Relaxed surfaces of Cr2SSe2 (P-1)

Miller indices refer to the conventional cell with roughly a = 6.7 Å, b = 6.7 Å, c = 6.7 Å, alpha = 54.6°, beta = 54.6°, gamma = 54.6°. A slab's termination, or an adsorbate's site, needn't be the most stable one. Unless it was free, the lattice is the bulk crystal's, which may come from another functional.

A (213) slab (24 Cr, 12 S and 24 Se atoms), relaxed in r2SCAN+rVV10:
60
Lattice="8.9229 0 0 -4.2427 9.8135 0 0 0 25.7096" pbc="T T F"
Se 4.735 3.985 7.127
Se 6.079 0.806 7.172
S 3.233 7.145 7.301
S -1.152 5.349 7.444
Cr 5.56 6.266 7.641
Cr 3.956 9.445 7.634
Se 0.302 1.899 7.672
Cr 7.005 3.106 7.694
Cr 0.979 6.238 7.713
Se -2.614 8.658 7.679
Se 0.442 8.015 9.28
Se 1.936 4.726 9.354
S 3.429 1.417 9.46
Cr 1.191 0.493 9.559
Cr 5.657 0.487 9.612
Cr 4.207 3.697 9.576
Cr 2.835 7.133 9.682
S 3.62 9.379 9.885
Se 6.551 2.807 10.044
Se 5.095 6.074 9.996
Se 0.627 2.179 11.424
Se -2.209 8.813 11.457
S -0.722 5.423 11.612
Cr 0.009 7.696 11.735
Cr 2.976 1.361 11.813
Cr 1.498 4.492 11.807
Cr 5.972 4.523 11.811
S 3.74 3.619 11.952
Se 5.21 0.236 12.085
Se 2.373 6.838 12.125
Se 6.826 3.022 13.625
Se 5.42 6.233 13.585
S 4.054 9.453 13.758
Cr 0.137 1.897 13.897
Cr 1.821 8.548 13.899
Cr -2.628 8.58 13.903
Cr -1.139 5.376 13.974
S -0.408 7.649 14.098
Se 2.486 1.079 14.286
Se 1.079 4.259 14.253
Se 5.485 0.452 15.666
Se 2.698 6.998 15.714
S 4.173 3.693 15.825
Cr 4.957 5.939 16.028
Cr 6.379 2.771 16.098
Cr 3.586 9.375 16.134
S -0.316 1.841 16.25
Cr 1.922 2.765 16.151
Se -1.572 5.057 16.43
Se -3.066 8.346 16.356
Cr 5.031 0.153 18.015
Se 2.811 1.359 18.037
Se 1.484 4.414 18.03
Cr -2.109 6.834 17.997
Cr 3.837 3.627 18.076
Cr 2.234 6.806 18.069
S 0.022 7.723 18.266
S 4.561 5.927 18.409
Se 5.956 2.453 18.538
Se 3.058 9.087 18.583

A (132) slab (40 Cr, 20 S and 40 Se atoms), relaxed in r2SCAN+rVV10:
100
Lattice="9.3114 0 0 -0.6833 19.4555 0 0 0 23.3391" pbc="T T F"
Se 4.739 7.974 7.126
Se -0.258 17.701 7.126
S 1.576 1.516 7.21
Se 3.355 4.549 7.217
S 5.89 11.243 7.21
Se 7.67 14.277 7.217
Se 7.921 2.834 7.531
Se 2.924 12.562 7.531
Cr 2.531 6.949 7.578
Cr 6.845 16.676 7.578
Cr 0.944 3.725 7.72
Cr 5.258 13.453 7.72
Cr 8.829 0.462 7.784
Cr 5.676 3.716 7.804
S 0.373 6.037 7.754
Se 1.531 9.18 7.764
Cr 3.831 10.19 7.784
Cr 0.679 13.444 7.804
S 4.687 15.765 7.754
Se 5.845 18.908 7.764
Se 4.674 2.026 9.202
Se 7.519 8.588 9.238
Se -0.324 11.754 9.202
Se 2.521 18.316 9.238
S 5.946 5.402 9.319
S 0.949 15.13 9.319
Cr 2.293 1.241 9.442
Cr 6.607 10.969 9.442
Cr 0.565 7.647 9.51
Cr 4.879 17.375 9.51
Cr 5.2 7.677 9.579
Cr 0.203 17.404 9.579
Cr 3.786 4.403 9.767
Cr 8.101 14.13 9.767
S 0.185 0.208 9.953
Se 2.914 6.741 9.979
S 4.499 9.936 9.953
Se 7.228 16.469 9.979
Se 1.43 3.559 10.068
Se 5.744 13.287 10.068
Se 8.897 6.063 11.282
S 0.841 9.327 11.31
Se 3.9 15.791 11.282
S 5.155 19.055 11.31
Se 7.458 2.753 11.362
Se 2.461 12.481 11.362
Cr 6.601 5.094 11.597
Cr 1.604 14.822 11.597
Cr 0.479 1.869 11.67
Cr 5.135 1.869 11.67
Cr 7.984 8.371 11.742
Cr 0.138 11.596 11.67
Cr 4.794 11.596 11.67
Cr 2.986 18.099 11.742
Se 2.812 0.984 11.977
S 4.432 4.138 12.029
Se 7.126 10.712 11.977
S 8.746 13.866 12.029
Se 5.688 7.402 12.058
Se 0.69 17.129 12.058
Se 8.841 0.178 13.271
Se 3.843 9.906 13.271
S 0.774 3.53 13.386
Se 2.359 6.724 13.36
S 5.088 13.257 13.386
Se 6.673 16.452 13.36
Cr 1.486 9.062 13.572
Cr 5.801 18.79 13.572
Cr 0.073 5.788 13.76
Cr 4.708 5.818 13.829
Cr -0.289 15.546 13.829
Cr 4.387 15.516 13.76
Cr 7.978 2.496 13.897
Cr 2.98 12.224 13.897
S 8.638 8.063 14.02
S 3.641 17.791 14.02
Se 5.597 1.711 14.137
Se 7.066 4.877 14.101
Se 0.599 11.439 14.137
Se 2.068 14.605 14.101
Cr 4.594 0.021 15.535
Cr 8.908 9.749 15.535
Cr 0.015 0.012 15.619
Cr 1.442 3.275 15.555
Se 3.742 4.285 15.575
S 4.9 7.428 15.585
Cr 4.329 9.74 15.619
Cr 5.756 13.003 15.555
Se 8.056 14.012 15.575
S -0.097 17.156 15.585
Se 2.349 0.903 15.808
Cr 2.742 6.516 15.761
Se 6.663 10.631 15.808
Cr 7.056 16.244 15.761
S 8.694 2.222 16.129
Se 1.918 8.916 16.123
S 3.697 11.949 16.129
Se 6.232 18.644 16.123
Se 0.534 5.492 16.214
Se 4.848 15.219 16.214

A (321) slab (40 Cr, 20 S and 40 Se atoms), relaxed in r2SCAN+rVV10:
100
Lattice="9.1436 0 0 -1.3214 19.8519 0 0 0 23.3265" pbc="T T F"
Se 5.544 5.192 7.139
Se 7.076 8.408 7.121
Se 0.311 15.118 7.139
Se 1.843 18.334 7.121
S 4.369 1.99 7.304
S 8.28 11.916 7.304
Se 2.443 6.458 7.404
Se 6.354 16.383 7.404
Cr 2.349 0.879 7.681
Cr 3.335 4.081 7.684
Cr 4.726 7.454 7.733
Se 3.956 9.83 7.724
Cr 6.26 10.805 7.681
Cr 7.246 14.007 7.684
Cr -0.507 17.38 7.733
Se -1.276 19.756 7.724
S 1.263 2.937 7.775
Cr 0.217 7.397 7.76
S 5.174 12.863 7.775
Cr 4.128 17.323 7.76
Se 7.165 2.655 9.164
Se 0.605 9.292 9.238
Se 1.932 12.581 9.164
Se 4.516 19.218 9.238
S 8.414 6.038 9.355
S 3.182 15.964 9.355
Cr 0.333 1.621 9.533
Cr 6.272 5.024 9.531
Cr 4.244 11.547 9.533
Cr 1.039 14.95 9.531
Cr 4.89 1.656 9.599
Cr -0.342 11.582 9.599
Cr 7.423 8.234 9.651
Cr 2.191 18.16 9.651
S 5.286 7.185 9.935
S 0.054 17.111 9.935
Se 3.991 3.952 10
Se 7.903 13.878 10
Se 2.632 0.627 10.063
Se 6.543 10.553 10.063
Se 0.708 3.478 11.277
Se 2.111 6.778 11.258
Se 4.619 13.404 11.277
Se 6.022 16.704 11.258
S 8.582 0.3 11.386
S 3.349 10.226 11.386
Cr 7.532 2.436 11.657
Cr -0.172 5.784 11.663
Cr 4.399 5.784 11.663
Cr 1.266 9.131 11.669
Cr 2.3 12.362 11.657
Cr -0.833 15.71 11.663
Cr 3.739 15.71 11.663
Cr 5.177 19.057 11.669
S 5.449 1.341 11.94
S 0.217 11.267 11.94
Se 8.091 8.09 12.05
Se 2.858 18.016 12.05
Se 6.688 4.789 12.068
Se 1.455 14.715 12.068
Se 2.255 1.014 13.264
Se 4.807 7.615 13.327
Se 6.166 10.94 13.264
Se -0.425 17.541 13.327
S 3.513 4.382 13.391
S 7.424 14.308 13.391
Cr 1.375 3.333 13.675
Cr 3.908 9.912 13.728
Cr 5.286 13.259 13.675
Cr 7.819 19.837 13.728
Cr 4.555 0.02 13.794
Cr 2.527 6.543 13.795
Cr 8.466 9.946 13.794
Cr 6.438 16.469 13.795
S 0.384 5.53 13.971
S 4.295 15.456 13.971
Se 8.194 2.275 14.089
Se 2.961 12.201 14.089
Se 1.634 8.912 14.163
Se 5.545 18.838 14.163
Cr 2.539 0.762 15.645
Se 4.842 1.737 15.603
Cr 4.073 4.113 15.594
Cr 8.582 4.17 15.567
Cr 5.464 7.486 15.643
S 7.535 8.63 15.552
Cr 6.45 10.688 15.645
Se -0.39 11.663 15.603
Cr 7.984 14.039 15.594
Cr 3.349 14.096 15.567
Cr 0.231 17.412 15.643
S 2.303 18.556 15.552
Se 6.356 5.11 15.922
Se 1.123 15.036 15.922
S 4.43 9.577 16.023
S -0.803 19.503 16.023
Se 1.723 3.159 16.206
Se 3.255 6.375 16.188
Se 5.634 13.085 16.206
Se 7.166 16.301 16.188

A (111) slab (16 Cr, 8 S and 16 Se atoms), relaxed in r2SCAN+rVV10:
40
Lattice="6.1447 0 0 0.0315 10.6913 0 0 0 25.7096" pbc="T T F"
Cr 0.487 10.668 7.491
Se 1.62 1.778 8.528
Se 4.628 3.56 8.526
Se 1.625 8.81 8.459
Se 4.66 7.036 8.58
S 4.677 0.042 8.695
S 1.596 5.415 8.709
Cr 0.562 3.67 9.916
Cr 3.728 8.911 9.913
Cr 3.678 1.825 10.025
Cr 3.567 5.264 10.002
Cr 0.527 7.081 10.019
Cr 0.565 10.602 10.138
S 2.563 3.511 11.288
S 5.646 8.855 11.328
Se 5.724 1.793 11.429
Se 2.646 7.169 11.41
Se 5.674 5.324 11.48
Se 2.665 10.68 11.454
Cr 0.742 3.558 12.84
Cr 3.755 8.888 12.869
Se 4.968 7.123 14.228
Se 1.832 1.766 14.254
Se 1.851 5.277 14.298
Se 4.918 10.653 14.28
S 4.995 3.591 14.381
S 1.934 8.935 14.421
Cr 3.931 1.844 15.571
Cr 3.97 5.366 15.69
Cr 0.929 7.182 15.707
Cr 0.819 10.621 15.684
Cr 0.769 3.535 15.796
Cr 3.935 8.776 15.793
S 5.933 1.713 17.014
S 2.901 7.031 16.999
Se 5.982 5.41 17.129
Se 2.872 3.636 17.249
Se 6.014 8.886 17.183
Se 2.877 10.668 17.181
Cr 4.01 1.778 18.218
